Relaxed structures from a DFT study of Cl substituting for Al at the metastable form of the coincidence interface of IrAl(110) with O-terminated α-quartz SiO2(0001)

They can include metastable forms and reference structures, such as a clean host or a free molecule. Learned potentials proposed many of the starting structures, and made any amorphous part.

A slab (Al62ClIr63O72Si30), relaxed in r2SCAN with the first 38 atoms held:
228
Lattice="0 8.4671 0 -14.9678 0 0 0 0 36.99" pbc="T T F"
Si -12.256 1.557 15.006
Si -9.775 5.786 15.06
Si -14.774 5.717 15.226
Si -7.332 1.705 15.258
Si -2.222 1.683 15.301
Si -4.748 5.97 15.283
O -13.635 0.93 15.491
O -1.036 4.882 15.821
O -11.019 5.281 15.92
O -5.954 1.797 16.132
O -8.52 5.962 16.1
O -3.39 6.124 16.163
O -8.517 1.455 16.341
O -11.308 1.643 16.339
O -3.344 1.231 16.429
O -0.981 1.627 16.401
O -5.862 5.511 16.428
O -13.757 5.891 16.5
Al -14.227 0.885 17.113
Al -2.142 5.131 17.144
Al -4.931 0.855 17.307
Al -7.631 5.021 17.32
Al -10.831 0.613 17.726
Al -10.921 5.033 17.654
Al -1.972 0.691 17.846
Al -7.91 0.736 17.88
Al -13.835 4.81 17.919
Ir -12.252 2.88 18.032
Al -4.904 4.964 17.968
Ir -9.26 7.102 18.038
Ir -6.34 2.924 18.108
Ir -0.523 2.973 18.095
Ir -9.247 3.054 18.079
Ir -3.344 3.057 18.126
Ir -12.515 7.248 18.087
Ir -3.443 7.165 18.106
Ir -0.326 7.245 18.101
Ir -6.288 7.28 18.102
O -8.824 2.95 6.508
O -11.39 7.229 6.535
O -6.109 7.23 6.503
O -13.979 2.892 6.64
O -3.605 3.045 6.626
O -1.385 7.302 6.615
O -4.644 2.224 7.55
O -7.113 6.479 7.522
O -9.7 2.215 7.648
O -12.212 6.389 7.642
O -2.297 6.429 7.62
O -14.849 2.109 7.751
Si -8.727 3.462 8.039
Si -11.303 7.661 8.091
Si -6.169 7.693 8.05
Si -13.9 3.358 8.187
Si -3.753 3.423 8.19
Si -1.385 7.648 8.194
O -6.811 0.61 8.502
O -9.346 4.846 8.514
O -12.011 0.506 8.648
O -14.56 4.717 8.692
O -4.455 4.766 8.683
O -2.089 0.484 8.781
O -7.455 3.127 8.974
O -9.992 7.358 8.987
O -12.624 3.03 9.115
O -5.001 7.324 9.101
O -0.146 7.266 9.152
O -2.619 3.028 9.27
Si -6.962 1.736 9.639
Si -9.465 5.978 9.652
Si -12.071 1.656 9.773
Si -14.562 5.89 9.798
Si -4.508 5.941 9.78
Si -2.111 1.629 9.91
O -10.603 1.928 10.39
O -5.556 2.003 10.4
O -13.076 6.16 10.364
O -8.033 6.236 10.364
O -3.053 6.183 10.44
O -0.65 1.86 10.549
O -8.053 1.229 10.714
O -10.537 5.473 10.752
O -13.093 1.179 10.94
O -0.586 5.447 11.01
O -5.548 5.529 10.95
O -3.146 1.18 11.08
Si -9.484 1.393 11.43
Si -11.975 5.678 11.45
Si -7.042 5.705 11.531
Si -4.629 1.499 11.63
Si -2.053 5.719 11.626
Si -14.514 1.445 11.659
O -9.899 8.418 12.018
O -12.429 4.273 12.091
O -7.538 4.276 12.092
O -5.27 0.188 12.313
O -2.615 4.385 12.345
O -0.012 0.11 12.438
O -9.354 2.458 12.636
O -11.878 6.804 12.601
O -14.393 2.654 12.722
O -1.996 6.886 12.737
O -4.546 2.649 12.765
O -7.024 6.764 12.759
Si -10.857 7.893 13.214
Si -13.338 3.732 13.31
Si -8.476 3.652 13.254
Si -6.181 7.951 13.445
Si -3.586 3.739 13.456
Si -1.026 7.922 13.506
O -11.647 0.684 13.802
O -9.443 4.784 13.838
O -14.137 4.961 13.961
O -7.189 0.518 14.16
O -1.985 0.582 14.169
O -4.539 4.839 14.159
O -12.412 3.056 14.43
O -9.994 7.245 14.399
O -7.552 3.094 14.464
O -2.669 3.042 14.6
O -5.191 7.35 14.59
O -0.246 7.177 14.693
Ir -9.373 0.671 20.04
Al -13.838 2.77 19.976
Al -10.838 2.798 20.018
Ir -12.362 4.909 20.042
Al -10.864 7.023 19.956
Al -1.871 7.025 20.032
Ir -12.341 0.679 20.072
Ir -6.373 0.695 20.107
Ir -3.382 0.687 20.091
Ir -0.402 0.719 20.096
Al -7.856 2.809 20.061
Al -4.866 2.786 20.085
Al -1.898 2.819 20.12
Ir -9.375 4.926 20.065
Ir -6.377 4.922 20.091
Ir -3.368 4.941 20.138
Ir -0.378 4.913 20.081
Al -13.874 7.048 20.098
Al -7.856 7.017 20.052
Al -4.873 7.049 20.112
Al -13.846 0.698 22.133
Al -10.877 0.687 22.118
Al -7.871 0.688 22.132
Al -13.863 4.917 22.123
Al -10.853 4.922 22.109
Al -7.888 4.924 22.136
Al -4.876 0.691 22.173
Al -1.887 0.695 22.153
Ir -12.361 2.808 22.16
Ir -9.369 2.788 22.159
Ir -6.372 2.805 22.204
Ir -3.387 2.804 22.223
Ir -0.377 2.797 22.208
Al -4.879 4.926 22.156
Al -1.867 4.926 22.174
Ir -12.354 7.021 22.161
Ir -9.376 7.045 22.161
Ir -6.38 7.031 22.197
Ir -3.368 7.038 22.222
Ir -0.392 7.048 22.195
Ir -12.355 0.68 24.249
Ir -9.37 0.685 24.248
Ir -12.352 4.913 24.236
Ir -9.374 4.912 24.234
Ir -6.388 0.675 24.274
Ir -3.379 0.682 24.302
Ir -0.374 0.681 24.291
Al -13.85 2.802 24.31
Al -10.863 2.799 24.273
Al -7.875 2.801 24.278
Al -4.881 2.797 24.343
Al -1.877 2.8 24.316
Ir -6.38 4.92 24.272
Ir -3.382 4.913 24.297
Ir -0.377 4.92 24.283
Al -13.847 7.034 24.275
Al -10.863 7.038 24.27
Al -7.893 7.038 24.288
Al -4.88 7.038 24.302
Al -1.868 7.038 24.334
Ir -12.333 2.808 26.339
Ir -9.351 2.826 26.337
Ir -12.359 7.029 26.337
Ir -9.395 7.029 26.337
Al -13.809 0.698 26.418
Al -10.846 0.692 26.379
Al -7.906 0.684 26.428
Al -4.932 0.701 26.409
Al -1.854 0.681 26.409
Ir -6.412 2.807 26.377
Ir -3.363 2.792 26.434
Ir -0.397 2.819 26.412
Al -13.802 4.911 26.393
Al -10.868 4.923 26.377
Al -7.895 4.937 26.384
Al -4.898 4.917 26.404
Al -1.887 4.932 26.405
Ir -6.387 7.049 26.366
Ir -0.332 7.024 26.399
Ir -3.396 7.052 26.387
Ir -9.421 0.59 28.424
Ir -3.433 0.624 28.446
Ir -0.373 0.645 28.444
Ir -12.249 0.815 28.41
Ir -9.375 5.027 28.413
Ir -6.464 4.955 28.418
Ir -3.375 5.002 28.438
Ir -0.333 4.954 28.435
Ir -6.366 0.655 28.522
Ir -12.331 4.759 28.453
Al -13.89 2.754 28.597
Al -4.937 2.901 28.569
Al -4.948 6.953 28.579
Al -1.832 7.04 28.557
Al -7.895 7.07 28.626
Al -11.023 6.996 28.693
Ir -7.99 2.724 28.807
Al -10.651 2.837 28.759
Ir -1.883 2.797 28.833
Ir -13.691 7.117 28.762
Al -1.917 0.987 30.392
Al -7.913 4.527 30.408
Al -1.891 4.616 30.366
Al -13.737 5.394 30.388
Al -4.901 0.64 30.464
Cl -7.945 4.868 32.483

A slab (Al62ClIr63O72Si30), relaxed in r2SCAN with the first 38 atoms held:
228
Lattice="0 8.4671 0 -14.9678 0 0 0 0 36.99" pbc="T T F"
Si -12.256 1.557 15.006
Si -9.775 5.786 15.06
Si -14.774 5.717 15.226
Si -7.332 1.705 15.258
Si -2.222 1.683 15.301
Si -4.748 5.97 15.283
O -13.635 0.93 15.491
O -1.036 4.882 15.821
O -11.019 5.281 15.92
O -5.954 1.797 16.132
O -8.52 5.962 16.1
O -3.39 6.124 16.163
O -8.517 1.455 16.341
O -11.308 1.643 16.339
O -3.344 1.231 16.429
O -0.981 1.627 16.401
O -5.862 5.511 16.428
O -13.757 5.891 16.5
Al -14.227 0.885 17.113
Al -2.142 5.131 17.144
Al -4.931 0.855 17.307
Al -7.631 5.021 17.32
Al -10.831 0.613 17.726
Al -10.921 5.033 17.654
Al -1.972 0.691 17.846
Al -7.91 0.736 17.88
Al -13.835 4.81 17.919
Ir -12.252 2.88 18.032
Al -4.904 4.964 17.968
Ir -9.26 7.102 18.038
Ir -6.34 2.924 18.108
Ir -0.523 2.973 18.095
Ir -9.247 3.054 18.079
Ir -3.344 3.057 18.126
Ir -12.515 7.248 18.087
Ir -3.443 7.165 18.106
Ir -0.326 7.245 18.101
Ir -6.288 7.28 18.102
O -8.825 2.95 6.51
O -11.393 7.229 6.537
O -6.109 7.23 6.504
O -13.982 2.893 6.641
O -3.603 3.051 6.625
O -1.386 7.302 6.616
O -4.644 2.227 7.546
O -7.115 6.482 7.524
O -12.215 6.388 7.645
O -2.3 6.43 7.621
O -9.701 2.216 7.65
O -14.851 2.11 7.752
Si -8.729 3.463 8.04
Si -11.306 7.661 8.093
Si -6.168 7.695 8.05
Si -13.902 3.359 8.189
Si -3.753 3.426 8.19
Si -1.388 7.648 8.196
O -6.807 0.615 8.5
O -9.347 4.848 8.513
O -12.014 0.506 8.65
O -14.562 4.717 8.695
O -4.458 4.766 8.685
O -2.091 0.484 8.782
O -7.457 3.129 8.976
O -9.995 7.358 8.989
O -12.626 3.03 9.116
O -5.002 7.325 9.102
O -0.149 7.266 9.154
O -2.621 3.029 9.271
Si -6.963 1.737 9.64
Si -9.467 5.979 9.653
Si -12.073 1.657 9.775
Si -14.564 5.89 9.8
Si -4.51 5.942 9.781
Si -2.113 1.63 9.91
O -10.605 1.929 10.391
O -5.558 2.005 10.403
O -13.078 6.161 10.365
O -8.035 6.237 10.365
O -3.053 6.184 10.44
O -0.651 1.86 10.549
O -8.055 1.227 10.711
O -10.539 5.472 10.753
O -13.095 1.18 10.942
O -0.587 5.447 11.012
O -5.549 5.532 10.952
O -3.147 1.181 11.081
Si -9.485 1.392 11.429
Si -11.977 5.677 11.451
Si -7.044 5.706 11.532
Si -4.631 1.499 11.631
Si -2.055 5.718 11.627
Si -14.516 1.444 11.66
O -9.901 8.417 12.017
O -12.433 4.271 12.089
O -7.539 4.276 12.092
O -5.273 0.186 12.31
O -2.62 4.383 12.342
O -0.016 0.108 12.436
O -9.353 2.456 12.636
O -11.879 6.802 12.603
O -14.396 2.652 12.724
O -1.999 6.884 12.74
O -4.548 2.646 12.769
O -7.026 6.762 12.761
Si -10.858 7.892 13.214
Si -13.34 3.731 13.31
Si -8.476 3.652 13.254
Si -6.182 7.95 13.445
Si -3.587 3.738 13.457
Si -1.028 7.92 13.506
O -11.647 0.684 13.802
O -9.444 4.783 13.838
O -14.137 4.961 13.961
O -7.189 0.518 14.16
O -1.986 0.582 14.169
O -4.54 4.838 14.159
O -12.412 3.055 14.429
O -9.993 7.245 14.399
O -7.553 3.095 14.464
O -2.668 3.043 14.6
O -5.19 7.35 14.59
O -0.245 7.177 14.692
Ir -9.374 0.67 20.046
Al -13.835 2.77 19.977
Al -10.837 2.797 20.022
Ir -12.359 4.908 20.048
Al -10.864 7.022 19.959
Al -1.87 7.026 20.029
Ir -12.338 0.679 20.077
Ir -6.378 0.694 20.107
Ir -3.384 0.686 20.082
Ir -0.397 0.718 20.093
Al -7.861 2.808 20.062
Al -4.868 2.786 20.081
Al -1.896 2.818 20.116
Ir -9.377 4.924 20.074
Ir -6.383 4.922 20.089
Ir -3.368 4.942 20.131
Ir -0.374 4.913 20.077
Al -13.87 7.047 20.099
Al -7.861 7.016 20.054
Al -4.876 7.049 20.11
Al -13.843 0.697 22.137
Al -10.875 0.685 22.13
Al -7.876 0.686 22.141
Al -1.889 0.695 22.141
Al -13.862 4.916 22.123
Al -10.852 4.921 22.123
Al -7.891 4.924 22.142
Al -4.882 4.927 22.147
Al -4.876 0.69 22.163
Ir -12.358 2.807 22.17
Ir -9.37 2.785 22.176
Ir -6.375 2.802 22.199
Ir -3.388 2.805 22.208
Ir -0.374 2.796 22.2
Al -1.865 4.927 22.162
Ir -12.351 7.019 22.17
Ir -9.378 7.043 22.176
Ir -6.384 7.032 22.196
Ir -3.369 7.039 22.208
Ir -0.392 7.048 22.188
Ir -12.353 0.679 24.26
Ir -9.37 0.68 24.276
Ir -6.38 0.674 24.277
Ir -3.38 0.68 24.283
Ir -0.386 0.68 24.281
Al -13.857 2.799 24.31
Al -10.863 2.796 24.292
Al -7.864 2.799 24.282
Al -4.879 2.799 24.323
Al -1.881 2.799 24.298
Ir -12.354 4.91 24.253
Ir -9.371 4.913 24.264
Ir -6.381 4.918 24.264
Ir -3.379 4.917 24.268
Ir -0.378 4.917 24.272
Al -13.857 7.034 24.268
Al -10.863 7.036 24.291
Al -7.887 7.035 24.302
Al -4.877 7.035 24.29
Al -1.872 7.037 24.326
Ir -12.38 7.049 26.348
Al -13.853 0.705 26.383
Al -10.855 0.692 26.444
Al -7.853 0.68 26.415
Al -4.906 0.697 26.402
Al -1.891 0.681 26.418
Ir -12.341 2.786 26.361
Ir -9.33 2.803 26.36
Ir -6.394 2.83 26.374
Ir -3.373 2.807 26.386
Ir -0.424 2.821 26.402
Al -13.823 4.906 26.39
Al -10.872 4.918 26.386
Al -7.872 4.935 26.408
Al -4.873 4.915 26.376
Al -1.907 4.936 26.392
Ir -9.389 7.046 26.379
Ir -6.365 7.021 26.363
Ir -3.401 7.038 26.363
Ir -0.338 7.026 26.388
Ir -6.371 0.644 28.423
Ir -3.414 0.604 28.436
Ir -0.378 0.645 28.419
Ir -12.374 4.764 28.448
Ir -9.36 5.022 28.429
Ir -6.348 4.962 28.427
Ir -3.397 4.998 28.436
Ir -0.379 4.953 28.414
Ir -9.364 0.581 28.503
Ir -12.352 0.847 28.498
Al -13.987 2.778 28.625
Al -4.829 2.792 28.633
Al -10.681 2.859 28.573
Al -11.05 6.967 28.569
Al -1.868 7.047 28.553
Al -7.821 7.053 28.613
Al -4.887 7.044 28.731
Ir -7.849 2.764 28.777
Ir -13.759 7.102 28.791
Ir -1.92 2.769 28.855
Al -7.865 4.554 30.345
Al -10.862 0.671 30.376
Al -1.906 0.935 30.407
Al -1.911 4.575 30.368
Al -13.817 5.363 30.387
Cl -1.844 0.444 32.456

A slab (Al63Ir63O72Si30), relaxed in r2SCAN with the first 38 atoms held:
228
Lattice="0 8.4671 0 -14.9678 0 0 0 0 36.99" pbc="T T F"
Si -12.256 1.557 15.006
Si -9.775 5.786 15.06
Si -14.774 5.717 15.226
Si -7.332 1.705 15.258
Si -2.222 1.683 15.301
Si -4.748 5.97 15.283
O -13.635 0.93 15.491
O -1.036 4.882 15.821
O -11.019 5.281 15.92
O -5.954 1.797 16.132
O -8.52 5.962 16.1
O -3.39 6.124 16.163
O -8.517 1.455 16.341
O -11.308 1.643 16.339
O -3.344 1.231 16.429
O -0.981 1.627 16.401
O -5.862 5.511 16.428
O -13.757 5.891 16.5
Al -14.227 0.885 17.113
Al -2.142 5.131 17.144
Al -4.931 0.855 17.307
Al -7.631 5.021 17.32
Al -10.831 0.613 17.726
Al -10.921 5.033 17.654
Al -1.972 0.691 17.846
Al -7.91 0.736 17.88
Al -13.835 4.81 17.919
Ir -12.252 2.88 18.032
Al -4.904 4.964 17.968
Ir -9.26 7.102 18.038
Ir -6.34 2.924 18.108
Ir -0.523 2.973 18.095
Ir -9.247 3.054 18.079
Ir -3.344 3.057 18.126
Ir -12.515 7.248 18.087
Ir -3.443 7.165 18.106
Ir -0.326 7.245 18.101
Ir -6.288 7.28 18.102
O -8.825 2.951 6.511
O -11.391 7.238 6.535
O -6.114 7.224 6.507
O -13.981 2.895 6.64
O -3.597 3.064 6.623
O -1.393 7.294 6.62
O -4.638 2.232 7.538
O -7.12 6.482 7.533
O -9.701 2.212 7.65
O -12.214 6.392 7.639
O -2.304 6.424 7.63
O -14.85 2.111 7.752
Si -8.732 3.461 8.043
Si -11.305 7.662 8.093
Si -6.169 7.695 8.052
Si -13.9 3.36 8.188
Si -3.751 3.429 8.19
Si -1.391 7.645 8.199
O -6.8 0.619 8.496
O -9.354 4.844 8.518
O -12.015 0.503 8.657
O -14.559 4.719 8.695
O -4.463 4.763 8.693
O -2.093 0.484 8.781
O -7.46 3.128 8.98
O -9.994 7.356 8.988
O -12.622 3.031 9.114
O -5.001 7.324 9.103
O -0.151 7.266 9.156
O -2.62 3.029 9.27
Si -6.963 1.737 9.64
Si -9.469 5.978 9.655
Si -12.072 1.659 9.777
Si -14.564 5.891 9.801
Si -4.51 5.943 9.784
Si -2.114 1.63 9.91
O -10.603 1.932 10.392
O -5.56 2.008 10.406
O -13.078 6.165 10.366
O -8.035 6.235 10.365
O -3.052 6.185 10.441
O -0.651 1.859 10.548
O -8.055 1.22 10.708
O -10.539 5.475 10.758
O -13.094 1.187 10.946
O -0.587 5.445 11.013
O -5.548 5.538 10.959
O -3.149 1.182 11.08
Si -9.485 1.39 11.429
Si -11.979 5.677 11.453
Si -7.046 5.706 11.534
Si -4.633 1.498 11.632
Si -2.055 5.716 11.627
Si -14.518 1.445 11.661
O -9.906 8.416 12.014
O -12.438 4.27 12.086
O -7.54 4.275 12.091
O -5.276 0.183 12.306
O -2.623 4.38 12.34
O -0.017 0.107 12.434
O -9.348 2.451 12.637
O -11.881 6.799 12.608
O -14.401 2.652 12.727
O -1.998 6.88 12.743
O -4.547 2.64 12.775
O -7.031 6.761 12.765
Si -10.859 7.891 13.215
Si -13.342 3.73 13.31
Si -8.476 3.651 13.255
Si -6.183 7.95 13.444
Si -3.588 3.736 13.457
Si -1.028 7.92 13.506
O -11.645 0.685 13.803
O -9.445 4.781 13.838
O -14.136 4.962 13.961
O -7.188 0.521 14.158
O -1.986 0.583 14.167
O -4.54 4.839 14.158
O -12.413 3.055 14.428
O -9.992 7.245 14.399
O -7.552 3.096 14.466
O -2.668 3.044 14.602
O -5.191 7.35 14.589
O -0.246 7.178 14.694
Ir -9.374 0.67 20.045
Al -13.836 2.768 19.976
Al -10.837 2.795 20.02
Ir -12.359 4.906 20.046
Al -10.863 7.021 19.957
Al -1.871 7.023 20.028
Ir -12.338 0.678 20.075
Ir -6.378 0.693 20.109
Ir -3.385 0.685 20.085
Ir -0.399 0.716 20.094
Al -7.859 2.807 20.062
Al -4.868 2.784 20.082
Al -1.897 2.817 20.117
Ir -9.376 4.923 20.072
Ir -6.381 4.92 20.092
Ir -3.37 4.94 20.134
Ir -0.376 4.912 20.078
Al -13.871 7.045 20.097
Al -7.86 7.015 20.054
Al -4.876 7.047 20.11
Al -13.841 0.694 22.132
Al -10.876 0.682 22.128
Al -7.877 0.684 22.139
Al -1.89 0.692 22.142
Al -13.862 4.912 22.12
Al -10.852 4.919 22.117
Al -7.891 4.922 22.14
Al -4.877 0.687 22.167
Ir -12.357 2.804 22.167
Ir -9.37 2.784 22.173
Ir -6.374 2.801 22.206
Ir -3.389 2.801 22.215
Ir -0.375 2.793 22.201
Al -4.882 4.923 22.151
Al -1.866 4.922 22.164
Ir -12.351 7.016 22.167
Ir -9.378 7.041 22.173
Ir -6.383 7.029 22.201
Ir -3.37 7.035 22.214
Ir -0.392 7.045 22.188
Ir -12.353 4.905 24.248
Ir -12.354 0.676 24.259
Ir -9.374 0.678 24.272
Ir -6.384 0.672 24.277
Ir -3.38 0.677 24.29
Ir -0.378 0.675 24.277
Al -13.85 2.794 24.305
Al -10.862 2.79 24.289
Al -7.871 2.795 24.279
Al -4.881 2.794 24.338
Al -1.879 2.795 24.3
Ir -9.373 4.912 24.258
Ir -6.383 4.917 24.276
Ir -3.381 4.909 24.281
Ir -0.375 4.913 24.273
Al -13.852 7.03 24.264
Al -10.864 7.035 24.287
Al -7.894 7.036 24.296
Al -4.88 7.033 24.294
Al -1.867 7.031 24.32
Ir -12.379 7.045 26.342
Al -13.852 0.694 26.4
Al -10.856 0.687 26.447
Al -7.873 0.678 26.432
Al -4.926 0.695 26.404
Al -1.852 0.673 26.391
Ir -12.338 2.778 26.362
Ir -9.332 2.794 26.358
Ir -6.408 2.799 26.39
Ir -3.359 2.788 26.416
Ir -0.404 2.813 26.397
Al -13.812 4.901 26.385
Al -10.874 4.913 26.382
Al -7.888 4.93 26.392
Al -4.882 4.908 26.383
Al -1.893 4.927 26.387
Ir -9.394 7.048 26.373
Ir -6.38 7.042 26.373
Ir -3.394 7.044 26.366
Ir -0.334 7.018 26.389
Ir -3.415 0.616 28.413
Ir -0.398 0.639 28.45
Ir -12.373 4.757 28.446
Ir -0.358 4.947 28.414
Ir -9.366 5.028 28.413
Ir -6.41 4.955 28.41
Ir -3.373 5.003 28.428
Ir -9.375 0.562 28.526
Ir -6.341 0.651 28.541
Ir -12.349 0.843 28.508
Al -1.837 7.036 28.548
Al -13.97 2.77 28.619
Al -10.676 2.859 28.584
Al -4.884 2.874 28.561
Al -11.053 6.958 28.573
Al -4.908 6.971 28.575
Al -7.844 7.056 28.636
Ir -7.932 2.756 28.829
Ir -1.9 2.79 28.843
Ir -13.741 7.096 28.796
Al -10.874 0.662 30.406
Al -1.986 0.986 30.417
Al -7.896 4.556 30.357
Al -1.897 4.612 30.368
Al -13.792 5.36 30.398
Al -4.831 0.644 30.491
